Relaxed structures from a DFT study of Al(NMe2)3 adsorbed on bare Ru(0001)

They can include metastable forms and reference structures, such as a clean host or a free molecule. Learned potentials proposed many of the starting structures, and made any amorphous part.

A slab (AlC6H18N3Ru64), relaxed in r2SCAN+rVV10 with the first 32 atoms held:
92
Lattice="10.788 0 0 -5.394 9.3427 0 0 0 30" pbc="T T F"
Ru 0 1.557 5
Ru 2.697 1.557 5
Ru 5.394 1.557 5
Ru 8.091 1.557 5
Ru -1.349 3.893 5
Ru 1.349 3.893 5
Ru 4.045 3.893 5
Ru 6.743 3.893 5
Ru -2.697 6.229 5
Ru 0 6.229 5
Ru 2.697 6.229 5
Ru 5.394 6.229 5
Ru -4.045 8.564 5
Ru -1.349 8.564 5
Ru 1.349 8.564 5
Ru 4.045 8.564 5
Ru 1.349 0.779 7.126
Ru 4.045 0.779 7.126
Ru 6.743 0.779 7.126
Ru 9.44 0.779 7.126
Ru 0 3.114 7.126
Ru 2.697 3.114 7.126
Ru 5.394 3.114 7.126
Ru 8.091 3.114 7.126
Ru -1.349 5.45 7.126
Ru 1.349 5.45 7.126
Ru 4.045 5.45 7.126
Ru 6.743 5.45 7.126
Ru -2.697 7.786 7.126
Ru 0 7.786 7.126
Ru 2.697 7.786 7.126
Ru 5.394 7.786 7.126
Ru 8.1 1.548 9.249
Ru 0.017 1.552 9.243
Ru 5.393 1.555 9.246
Ru -1.339 3.888 9.244
Ru 1.361 3.88 9.245
Ru 4.052 3.88 9.243
Ru 6.753 3.888 9.242
Ru -2.688 6.222 9.242
Ru 0.012 6.225 9.249
Ru 2.706 6.22 9.237
Ru 5.399 6.226 9.247
Ru -4.03 8.565 9.245
Ru -1.346 8.566 9.245
Ru 1.356 8.56 9.237
Ru 4.057 8.561 9.237
Ru 2.706 1.552 9.288
Ru 6.768 0.773 11.281
Ru 9.422 0.772 11.281
Ru -0.023 3.127 11.274
Ru 5.433 3.133 11.276
Ru 8.095 3.121 11.283
Ru -1.352 5.443 11.283
Ru 6.755 5.443 11.284
Ru 1.345 5.467 11.281
Ru 4.061 5.472 11.282
Ru -2.693 7.743 11.276
Ru 0.019 7.766 11.28
Ru 2.702 7.783 11.29
Ru 5.384 7.763 11.283
Ru 1.256 0.719 11.413
Ru 4.144 0.722 11.408
Ru 2.704 3.224 11.413
Al 2.702 1.555 13.367
N 1.074 0.635 13.687
N 4.314 0.606 13.684
N 2.718 3.425 13.687
H 5.703 2.22 13.82
H -0.269 2.289 13.766
H 0.625 3.82 13.823
H 4.822 3.759 13.771
H -3.616 7.968 13.828
H -1.843 7.958 13.766
H 6.409 0.62 13.937
H 9.766 0.715 13.923
H 1.657 5.231 13.947
H 3.835 5.199 13.925
H -0.102 8.092 13.913
H 5.434 8.156 13.948
C 5.532 1.226 14.219
C -0.129 1.302 14.197
C 3.897 4.133 14.199
C 1.571 4.168 14.225
C -4.39 8.614 14.227
C -1.055 8.572 14.192
H 5.494 1.275 15.318
H -0.1 1.383 15.294
H 1.546 4.106 15.323
H 3.949 4.068 15.296
H -4.326 8.625 15.325
H -1.132 8.556 15.29

A slab (AlC6H18N3Ru64), relaxed in r2SCAN+rVV10 with the first 32 atoms held:
92
Lattice="10.788 0 0 -5.394 9.3427 0 0 0 30" pbc="T T F"
Ru 0 1.557 5
Ru 2.697 1.557 5
Ru 5.394 1.557 5
Ru 8.091 1.557 5
Ru -1.349 3.893 5
Ru 1.349 3.893 5
Ru 4.045 3.893 5
Ru 6.743 3.893 5
Ru -2.697 6.229 5
Ru 0 6.229 5
Ru 2.697 6.229 5
Ru 5.394 6.229 5
Ru -4.045 8.564 5
Ru -1.349 8.564 5
Ru 1.349 8.564 5
Ru 4.045 8.564 5
Ru 1.349 0.779 7.126
Ru 4.045 0.779 7.126
Ru 6.743 0.779 7.126
Ru 9.44 0.779 7.126
Ru 0 3.114 7.126
Ru 2.697 3.114 7.126
Ru 5.394 3.114 7.126
Ru 8.091 3.114 7.126
Ru -1.349 5.45 7.126
Ru 1.349 5.45 7.126
Ru 4.045 5.45 7.126
Ru 6.743 5.45 7.126
Ru -2.697 7.786 7.126
Ru 0 7.786 7.126
Ru 2.697 7.786 7.126
Ru 5.394 7.786 7.126
Ru 2.706 1.552 9.233
Ru 8.099 1.552 9.235
Ru 4.059 3.884 9.239
Ru 6.747 3.882 9.236
Ru -2.686 6.23 9.237
Ru 0.008 6.224 9.235
Ru 2.705 6.229 9.238
Ru 5.403 6.224 9.237
Ru -4.031 8.557 9.239
Ru 4.05 8.557 9.239
Ru 0.009 1.548 9.255
Ru 5.404 1.539 9.266
Ru -1.343 3.89 9.254
Ru 1.361 3.889 9.255
Ru -1.327 8.564 9.266
Ru 1.345 8.567 9.265
Ru 1.329 0.776 11.28
Ru 9.469 0.775 11.28
Ru 0.005 3.112 11.289
Ru 2.69 3.133 11.28
Ru 8.111 3.139 11.283
Ru 5.399 3.152 11.278
Ru -1.359 5.421 11.283
Ru 1.366 5.426 11.279
Ru 4.059 5.454 11.284
Ru 6.74 5.452 11.284
Ru -2.727 7.762 11.278
Ru 2.735 7.764 11.276
Ru 5.398 7.772 11.284
Ru 3.966 0.824 11.407
Ru 6.835 0.829 11.412
Ru 0.005 7.681 11.411
Al 0.004 9.341 13.382
N 3.776 0.928 13.684
N 7.014 0.937 13.687
N 0.01 7.472 13.687
H 4.486 2.937 13.777
H 6.267 2.932 13.786
H -2.085 7.081 13.783
H 2.111 7.12 13.782
H -2.97 8.625 13.78
H 3.006 8.661 13.78
H 1.681 0.864 13.923
H 9.106 0.913 13.948
H 2.75 2.753 13.934
H 8.006 2.781 13.939
H -1.057 5.672 13.95
H 1.111 5.69 13.937
C 2.57 0.274 14.201
C 8.228 0.301 14.21
C 3.718 2.299 14.204
C 7.048 2.308 14.209
C -1.148 6.738 14.212
C 1.18 6.756 14.207
H 2.6 0.203 15.298
H 8.188 0.217 15.306
H 3.803 2.309 15.3
H 6.965 2.313 15.306
H -1.199 6.815 15.308
H 1.228 6.827 15.304

A slab (AlC6H18N3Ru64), relaxed in r2SCAN+rVV10 with the first 32 atoms held:
92
Lattice="10.788 0 0 -5.394 9.3427 0 0 0 30" pbc="T T F"
Ru 0 1.557 5
Ru 2.697 1.557 5
Ru 5.394 1.557 5
Ru 8.091 1.557 5
Ru -1.349 3.893 5
Ru 1.349 3.893 5
Ru 4.045 3.893 5
Ru 6.743 3.893 5
Ru -2.697 6.229 5
Ru 0 6.229 5
Ru 2.697 6.229 5
Ru 5.394 6.229 5
Ru -4.045 8.564 5
Ru -1.349 8.564 5
Ru 1.349 8.564 5
Ru 4.045 8.564 5
Ru 1.349 0.779 7.126
Ru 4.045 0.779 7.126
Ru 6.743 0.779 7.126
Ru 9.44 0.779 7.126
Ru 0 3.114 7.126
Ru 2.697 3.114 7.126
Ru 5.394 3.114 7.126
Ru 8.091 3.114 7.126
Ru -1.349 5.45 7.126
Ru 1.349 5.45 7.126
Ru 4.045 5.45 7.126
Ru 6.743 5.45 7.126
Ru -2.697 7.786 7.126
Ru 0 7.786 7.126
Ru 2.697 7.786 7.126
Ru 5.394 7.786 7.126
Ru 0.011 1.544 9.242
Ru 2.707 1.55 9.243
Ru 8.097 1.554 9.217
Ru 1.358 3.886 9.238
Ru -2.687 6.226 9.248
Ru 0.01 6.223 9.243
Ru 2.708 6.224 9.239
Ru 5.405 6.224 9.243
Ru -1.34 8.557 9.248
Ru 4.063 8.562 9.242
Ru 5.402 1.551 9.252
Ru -1.339 3.886 9.252
Ru 4.052 3.889 9.262
Ru 6.752 3.889 9.252
Ru -4.045 8.564 9.255
Ru 1.359 8.559 9.252
Ru 4.086 0.78 11.29
Ru 6.761 0.774 11.293
Ru 9.429 0.785 11.295
Ru -0.017 3.126 11.29
Ru 2.722 3.136 11.288
Ru 5.405 3.108 11.293
Ru 8.105 3.102 11.293
Ru 4.039 5.418 11.288
Ru 6.761 5.415 11.29
Ru -1.337 5.455 11.295
Ru 1.344 5.453 11.285
Ru -2.659 7.763 11.279
Ru 0.003 7.773 11.295
Ru 2.679 7.795 11.291
Ru 1.392 0.817 11.386
Ru 5.383 7.729 11.388
Al 10.527 0.157 13.531
N 1.492 0.968 13.567
N 5.295 7.574 13.568
H 0.456 2.822 13.714
H 2.242 2.958 13.702
H 3.932 5.944 13.721
H 3.168 7.562 13.703
H -3.434 7.111 13.808
H -2.497 8.736 13.797
H 3.589 1.014 13.86
H 6.27 5.723 13.896
C 2.712 0.407 14.148
H 7.939 1.577 14.057
C 1.387 2.347 14.052
C 4.04 6.994 14.055
C 6.377 6.789 14.163
N 9.599 0.705 14.983
C 8.32 1.361 15.06
H 2.658 0.402 15.246
H 1.386 2.37 15.151
H 4.012 7.002 15.154
H 6.354 6.861 15.26
H 7.567 0.743 15.577
H 8.38 2.318 15.606
H -5.071 9.262 16.217
C 10.138 0.419 16.291
H -0.502 1.333 16.89
H 4.085 9.102 16.881

The free adsorbate (AlC6H18N3), relaxed in r2SCAN+rVV10:
28
AlC6H18N3
Al 0.01 -0.001 0.001
C -1.765 -2.169 0.543
N -1.552 -0.846 -0.003
C -2.769 -0.288 -0.551
H -2.111 -2.879 -0.224
H -0.844 -2.566 0.973
H -2.525 -2.158 1.338
H -2.584 0.698 -0.981
H -3.552 -0.18 0.215
H -3.182 -0.926 -1.346
C -1.017 2.599 0.559
N 0.041 1.776 0.013
C 1.121 2.577 -0.522
H -1.466 3.25 -0.206
H -0.644 3.254 1.36
H -1.812 1.981 0.981
H 1.59 3.202 0.252
H 1.896 1.943 -0.956
H 0.766 3.255 -1.312
C 2.784 -0.449 0.517
N 1.525 -0.931 -0.009
C 1.646 -2.27 -0.546
H 2.672 0.551 0.941
H 3.56 -0.4 -0.262
H 3.167 -1.106 1.311
H 0.696 -2.608 -0.963
H 1.953 -2.993 0.224
H 2.397 -2.315 -1.348

A slab (AlC6H18N3Ru64), relaxed in rev-vdW-DF2 with the first 32 atoms held:
92
Lattice="10.8452 0 0 -5.4226 9.3922 0 0 0 30.159" pbc="T T F"
Ru 0 1.565 5.027
Ru 2.711 1.565 5.027
Ru 5.423 1.565 5.027
Ru 8.134 1.565 5.027
Ru -1.356 3.914 5.027
Ru 1.356 3.914 5.027
Ru 4.066 3.914 5.027
Ru 6.779 3.914 5.027
Ru -2.711 6.262 5.027
Ru 0 6.262 5.027
Ru 2.711 6.262 5.027
Ru 5.423 6.262 5.027
Ru -4.066 8.609 5.027
Ru -1.356 8.609 5.027
Ru 1.356 8.609 5.027
Ru 4.066 8.609 5.027
Ru 1.356 0.783 7.164
Ru 4.066 0.783 7.164
Ru 6.779 0.783 7.164
Ru 9.49 0.783 7.164
Ru 0 3.131 7.164
Ru 2.711 3.131 7.164
Ru 5.423 3.131 7.164
Ru 8.134 3.131 7.164
Ru -1.356 5.479 7.164
Ru 1.356 5.479 7.164
Ru 4.066 5.479 7.164
Ru 6.779 5.479 7.164
Ru -2.711 7.827 7.164
Ru 0 7.827 7.164
Ru 2.711 7.827 7.164
Ru 5.423 7.827 7.164
Ru 0.017 1.563 9.294
Ru 2.719 1.561 9.342
Ru 5.42 1.563 9.293
Ru 8.142 1.558 9.294
Ru -1.347 3.908 9.291
Ru 1.367 3.902 9.292
Ru 4.072 3.899 9.294
Ru 6.785 3.91 9.289
Ru -2.703 6.258 9.289
Ru 0.01 6.26 9.294
Ru 2.718 6.254 9.283
Ru 5.426 6.259 9.293
Ru -4.054 8.612 9.292
Ru -1.356 8.614 9.295
Ru 1.361 8.607 9.283
Ru 4.078 8.607 9.283
Ru 6.807 0.774 11.339
Ru 9.472 0.778 11.341
Ru -0.025 3.143 11.337
Ru 8.138 3.137 11.344
Ru 5.458 3.15 11.339
Ru -1.359 5.474 11.344
Ru 1.353 5.503 11.339
Ru 4.081 5.5 11.342
Ru 6.787 5.473 11.344
Ru -2.706 7.787 11.339
Ru 0.017 7.808 11.34
Ru 5.406 7.803 11.34
Ru 2.715 7.825 11.351
Ru 1.262 0.72 11.48
Ru 4.169 0.728 11.476
Ru 2.713 3.244 11.48
Al 2.716 1.563 13.449
N 1.112 0.581 13.768
N 4.368 0.665 13.765
H 5.679 2.359 13.81
N 2.667 3.442 13.768
H 0.545 3.733 13.81
H -3.5 7.991 13.813
H -0.312 2.174 13.937
H 4.759 3.88 13.937
H -1.722 8.027 13.934
H 6.471 0.794 14.011
H 1.505 5.198 14.022
H 5.597 8.089 14.025
H 9.862 0.549 14.08
H 3.687 5.273 14.083
H 0.022 8.258 14.071
C -0.108 1.18 14.339
C 5.558 1.372 14.268
C 1.46 4.118 14.272
C 3.795 4.2 14.34
C -4.291 8.591 14.275
C -0.961 8.701 14.334
H -0.038 1.234 15.444
H 5.517 1.479 15.371
H 1.385 4.023 15.375
H 3.806 4.11 15.445
H -4.17 8.575 15.377
H -1.038 8.733 15.439

A slab (AlC6H18N3Ru64), relaxed in vdW-DF2 with the first 32 atoms held:
92
Lattice="11.1785 0 0 -5.5893 9.6809 0 0 0 31.086" pbc="T T F"
Ru 0 1.613 5.181
Ru 2.795 1.613 5.181
Ru 5.589 1.613 5.181
Ru 8.384 1.613 5.181
Ru -1.398 4.034 5.181
Ru 1.398 4.034 5.181
Ru 4.191 4.034 5.181
Ru 6.987 4.034 5.181
Ru -2.795 6.455 5.181
Ru 0 6.455 5.181
Ru 2.795 6.455 5.181
Ru 5.589 6.455 5.181
Ru -4.191 8.874 5.181
Ru -1.398 8.874 5.181
Ru 1.398 8.874 5.181
Ru 4.191 8.874 5.181
Ru 1.398 0.807 7.384
Ru 4.191 0.807 7.384
Ru 6.987 0.807 7.384
Ru 9.782 0.807 7.384
Ru 0 3.227 7.384
Ru 2.795 3.227 7.384
Ru 5.589 3.227 7.384
Ru 8.384 3.227 7.384
Ru -1.398 5.647 7.384
Ru 1.398 5.647 7.384
Ru 4.191 5.647 7.384
Ru 6.987 5.647 7.384
Ru -2.795 8.068 7.384
Ru 0 8.068 7.384
Ru 2.795 8.068 7.384
Ru 5.589 8.068 7.384
Ru 0.02 1.609 9.581
Ru 2.801 1.61 9.641
Ru 5.581 1.61 9.583
Ru 8.391 1.607 9.578
Ru -1.39 4.03 9.573
Ru 1.412 4.019 9.581
Ru 4.192 4.018 9.581
Ru 6.994 4.03 9.572
Ru -2.788 6.45 9.572
Ru 2.801 6.446 9.563
Ru 0.01 6.452 9.577
Ru 5.593 6.452 9.576
Ru -4.178 8.883 9.582
Ru -1.398 8.884 9.582
Ru 1.402 8.872 9.563
Ru 4.203 8.873 9.563
Ru 7.015 0.798 11.679
Ru 9.759 0.8 11.681
Ru -0.029 3.245 11.677
Ru 5.629 3.247 11.679
Ru 8.388 3.23 11.689
Ru -1.398 5.643 11.689
Ru 6.993 5.644 11.689
Ru 1.392 5.67 11.681
Ru 4.207 5.673 11.681
Ru -2.792 8.023 11.679
Ru 0.022 8.047 11.679
Ru 5.575 8.043 11.681
Ru 2.797 8.066 11.692
Ru 1.297 0.746 11.856
Ru 4.295 0.747 11.853
Ru 2.8 3.345 11.856
Al 2.798 1.613 13.909
N 1.163 0.678 14.278
N 4.424 0.665 14.276
N 2.805 3.495 14.278
H -0.225 2.314 14.368
H 5.823 2.291 14.384
H 0.697 3.895 14.385
H 4.917 3.881 14.37
H -3.717 8.334 14.387
H -1.888 8.325 14.368
H 6.518 0.709 14.668
H 10.248 0.739 14.667
H 1.721 5.286 14.67
H 3.904 5.277 14.67
H -0.171 8.502 14.666
H 5.745 8.524 14.675
C 5.633 1.331 14.847
C -0.042 1.358 14.841
C 1.623 4.209 14.849
C 3.997 4.199 14.843
C -1.151 8.961 14.841
C -4.452 8.979 14.852
H 0.067 1.505 15.926
H 5.524 1.468 15.933
H 1.559 4.045 15.935
H 4.068 4.03 15.927
H -4.276 9.007 15.937
H -1.332 8.983 15.925
